Relaxed structures from a DFT study of the aqueous cleavage of the Si-Br bond of SiH2(SiH3)-Br (a cluster model of silicon after a halogen's etch) by OH⁻; 3 further explicit waters

They can include metastable forms and fragments. Learned potentials proposed many of the starting structures.

The reactants' complex (1 Br, 12 H, 4 O and 2 Si atoms, charge -1, singlet), relaxed in B3LYP-D4 in a continuum of water:
19
pbc="F F F"
Si 1.412 1.463 -1.288
Si 0.652 -0.751 -1.384
Br 1.754 -1.637 -3.197
O -2.222 1.521 -0.498
O -1.72 -2.499 1.014
O 1.392 0.145 2.161
O -1.084 0.018 1.313
H 1.106 2.1 -2.596
H 0.791 2.251 -0.2
H 2.886 1.433 -1.105
H -0.78 -0.921 -1.7
H 1.056 -1.611 -0.253
H -1.82 2.397 -0.408
H -1.453 -1.522 1.124
H -0.882 -2.981 0.974
H 0.438 0.085 1.813
H 1.801 -0.696 1.91
H -1.758 0.949 0.205
H -1.568 0.257 2.117

The products' complex (1 Br, 12 H, 4 O and 2 Si atoms, charge -1, singlet), relaxed in B3LYP-D4 in a continuum of water:
19
pbc="F F F"
Si 2.752 -0.174 -0.089
Si 1.332 0.786 -1.701
Br -0.719 -2.525 -0.156
O -0.271 0.388 -1.475
O -3.588 -0.66 0.015
O -0.639 -0.32 2.364
O -1.837 1.509 0.601
H 4.088 0.478 -0.194
H 2.93 -1.632 -0.307
H 2.233 0.047 1.287
H 1.39 2.267 -1.626
H 1.782 0.377 -3.061
H -0.454 -0.532 -1.155
H -2.865 -1.315 -0.061
H -3.108 0.171 0.225
H 0.292 -0.095 2.519
H -0.607 -1.032 1.686
H -1.415 0.979 1.314
H -1.297 1.283 -0.185
